Relaxed crystal structures

Ba3GeO5 (I4/mcm), relaxed in r2SCAN:
{"group": "I4/mcm", "cell": {"a": 7.319, "c": 11.636}, "sites": [["Ba", "4a", 0, 0, 0.25], ["Ba", "8h", 0.1818, 0.6818, 0], ["Ge", "4b", 0, 0.5, 0.25], ["O", "4c", 0, 0, 0], ["O", "16l", 0.1348, 0.6348, 0.3424]]}
